Relaxed crystal structures

KAlSiO4 (P63), relaxed in r2SCAN:
{"group": "P6_3", "cell": {"a": 8.924, "c": 8.751}, "sites": [["K", "2a", 0, 0, 0], ["K", "2b", "1/3", "2/3", 0.0056], ["K", "2b", "1/3", "2/3", 0.5081], ["Al", "6c", 0.0047, 0.3346, 0.1974], ["Si", "6c", 0.0045, 0.3359, 0.8153], ["O", "6c", 0.0222, 0.343, 0.9996], ["O", "6c", 0.1195, 0.2566, 0.7472], ["O", "6c", 0.076, 0.5316, 0.7537], ["O", "6c", 0.1977, 0.788, 0.2708]]}

LiAlSiO4 (R3), relaxed in r2SCAN:
{"group": "R3", "cell": {"a": 13.472, "c": 8.987}, "sites": [["Li", "9b", 0.2062, 0.1893, 0.25], ["Li", "9b", 0.7901, 0.8105, 0.7527], ["Si", "9b", 0.0163, 0.2131, 0.084], ["Al", "9b", 0.9822, 0.7853, 0.9183], ["Al", "9b", 0.0116, 0.2087, 0.4183], ["Si", "9b", 0.9889, 0.7909, 0.5838], ["O", "9b", 0.0669, 0.2007, 0.244], ["O", "9b", 0.9326, 0.7991, 0.7415], ["O", "9b", 0.3358, 0.3441, 0.2512], ["O", "9b", 0.655, 0.6588, 0.7504], ["O", "9b", 0.2096, 0.1232, 0.443], ["O", "9b", 0.7843, 0.8827, 0.5671], ["O", "9b", 0.216, 0.1123, 0.0652], ["O", "9b", 0.7847, 0.8805, 0.9459]]}

LiSiBO4 (R3), relaxed in r2SCAN:
{"group": "R3", "cell": {"a": 12.654, "c": 8.385}, "sites": [["Li", "9b", 0.2119, 0.1904, 0.25], ["Li", "9b", 0.7947, 0.8067, 0.7622], ["Si", "9b", 0.0209, 0.2155, 0.0926], ["B", "9b", 0.9804, 0.7858, 0.9235], ["B", "9b", 0.002, 0.2018, 0.4265], ["Si", "9b", 0.9987, 0.7991, 0.5904], ["O", "9b", 0.0549, 0.191, 0.2717], ["O", "9b", 0.9446, 0.8073, 0.7641], ["O", "9b", 0.3542, 0.3499, 0.2559], ["O", "9b", 0.6566, 0.6453, 0.756], ["O", "9b", 0.2162, 0.121, 0.4494], ["O", "9b", 0.7931, 0.8717, 0.5592], ["O", "9b", 0.2206, 0.1158, 0.0498], ["O", "9b", 0.783, 0.8956, 0.9567]]}

LiSiBO4 (C2221), relaxed in r2SCAN:
{"group": "C222_1", "cell": {"a": 6.649, "b": 6.489, "c": 6.074}, "sites": [["Li", "4a", 0.6867, 0, 0], ["B", "4a", 0.3158, 0, 0], ["Si", "4b", 0, 0.8199, 0.25], ["O", "8c", 0.1943, 0.9637, 0.1983], ["O", "8c", 0.4511, 0.8215, 0.9631]]}

LiSiBO4 (C2221), relaxed in r2SCAN:
{"group": "C222_1", "cell": {"a": 6.616, "b": 6.455, "c": 12.391}, "sites": [["Li", "8c", 0.7533, 0.3071, 0.1222], ["B", "4a", 0.9447, 0, 0], ["B", "4b", 0, 0.5664, 0.25], ["Si", "8c", 0.1902, 0.2528, 0.1268], ["O", "8c", 0.0705, 0.0406, 0.0952], ["O", "8c", 0.8205, 0.8159, 0.0204], ["O", "8c", 0.0274, 0.435, 0.1541], ["O", "8c", 0.3212, 0.1994, 0.2343]]}

LiSiBO4 (C2221), relaxed in r2SCAN:
{"group": "C222_1", "cell": {"a": 6.476, "b": 6.545, "c": 6.248}, "sites": [["Li", "4b", 0, 0.2182, 0.25], ["B", "4a", 0.3146, 0, 0], ["Si", "4b", 0, 0.8103, 0.25], ["O", "8c", 0.1879, 0.9667, 0.1912], ["O", "8c", 0.4464, 0.8202, 0.9633]]}

NaSiBO4 (P63), relaxed in r2SCAN:
{"group": "P6_3", "cell": {"a": 8.035, "c": 7.751}, "sites": [["Na", "2a", 0, 0, 0], ["Na", "2b", "1/3", "2/3", 0.0679], ["Na", "2b", "1/3", "2/3", 0.5144], ["B", "6c", 0.0184, 0.3378, 0.1815], ["Si", "6c", 0.0191, 0.3421, 0.8021], ["O", "6c", 0.0878, 0.3697, 0.0015], ["O", "6c", 0.1331, 0.2515, 0.7031], ["O", "6c", 0.0731, 0.5476, 0.7179], ["O", "6c", 0.2119, 0.8092, 0.2928]]}

SrBeSiO4 (P63), relaxed in r2SCAN:
{"group": "P6_3", "cell": {"a": 8.416, "c": 8.202}, "sites": [["Sr", "2a", 0, 0, 0], ["Sr", "2b", "1/3", "2/3", 0.0408], ["Sr", "2b", "1/3", "2/3", 0.522], ["Be", "6c", 0.0114, 0.3334, 0.1968], ["Si", "6c", 0.0123, 0.3398, 0.809], ["O", "6c", 0.0613, 0.3541, 1.0021], ["O", "6c", 0.1155, 0.2416, 0.7244], ["O", "6c", 0.0853, 0.5455, 0.7398], ["O", "6c", 0.2097, 0.7891, 0.2889]]}

LiSiBO4 (Pc), relaxed in r2SCAN:
{"group": "Pn", "cell": {"a": 6.206, "b": 4.644, "c": 4.574, "beta": 90.3}, "sites": [["Li", "2a", 0.5, 0.7075, 0], ["B", "2a", 0.2507, 0.1928, 0.0089], ["Si", "2a", 0.0008, 0.6921, 0.0091], ["O", "2a", 0.4435, 0.2962, 0.8561], ["O", "2a", 0.061, 0.3615, 0.9196], ["O", "2a", 0.2124, 0.8882, 0.9403], ["O", "2a", 0.7846, 0.7736, 0.8261]]}

LiSiBO4 (P1), relaxed in r2SCAN:
{"group": "P1", "cell": {"a": 6.207, "b": 4.628, "c": 12.059, "alpha": 80.01, "beta": 75.26, "gamma": 90.01}, "sites": [["Li", "1a", 0.5, 0, 0], ["Li", "1a", 0.903, 0.3601, 0.1975], ["Li", "1a", 0.3048, 0.7302, 0.3949], ["Li", "1a", 0.7008, 0.2372, 0.5989], ["Li", "1a", 0.1041, 0.6925, 0.7948], ["Si", "1a", 0.0019, -0.002, -0.0013], ["Si", "1a", 0.4021, 0.3593, 0.1994], ["Si", "1a", 0.8028, 0.7164, 0.3985], ["Si", "1a", 0.2019, 0.2397, 0.5991], ["Si", "1a", 0.6018, 0.7027, 0.7984], ["B", "1a", 0.252, 0.4985, -0.0017], ["B", "1a", 0.6525, 0.86, 0.199], ["B", "1a", 0.052, 0.2181, 0.3992], ["B", "1a", 0.4523, 0.7391, 0.5983], ["B", "1a", 0.8513, 0.2006, 0.799], ["O", "1a", 0.4743, 0.6303, 0.9364], ["O", "1a", 0.0779, 0.6807, 0.9646], ["O", "1a", 0.2287, 0.2046, 0.9706], ["O", "1a", 0.822, 0.1054, 0.9247], ["O", "1a", 0.8755, 0.988, 0.1356], ["O", "1a", 0.4777, 0.0418, 0.1653], ["O", "1a", 0.6288, 0.5659, 0.1717], ["O", "1a", 0.2257, 0.4792, 0.1245], ["O", "1a", 0.2763, 0.3468, 0.3366], ["O", "1a", 0.8808, 0.4021, 0.3618], ["O", "1a", 0.0286, 0.924, 0.3723], ["O", "1a", 0.6267, 0.8436, 0.3248], ["O", "1a", 0.6749, 0.6643, 0.5364], ["O", "1a", 0.2783, 0.5879, 0.5644], ["O", "1a", 0.4284, 0.058, 0.5709], ["O", "1a", 0.0224, 0.1993, 0.5249], ["O", "1a", 0.0759, 0.1291, 0.7364], ["O", "1a", 0.6803, 0.05, 0.7618], ["O", "1a", 0.8277, 0.5189, 0.7723], ["O", "1a", 0.4256, 0.6434, 0.7246]]}

LiSiBO4 (P3121), relaxed in r2SCAN:
{"group": "P3_121", "cell": {"a": 4.832, "c": 10.303}, "sites": [["Li", "3b", 0.9901, 0, "5/6"], ["Si", "3a", 0.4867, 0, "1/3"], ["B", "3b", 0.4891, 0, "5/6"], ["O", "6c", 0.4031, 0.243, 0.4085], ["O", "6c", 0.4102, 0.2224, 0.899]]}
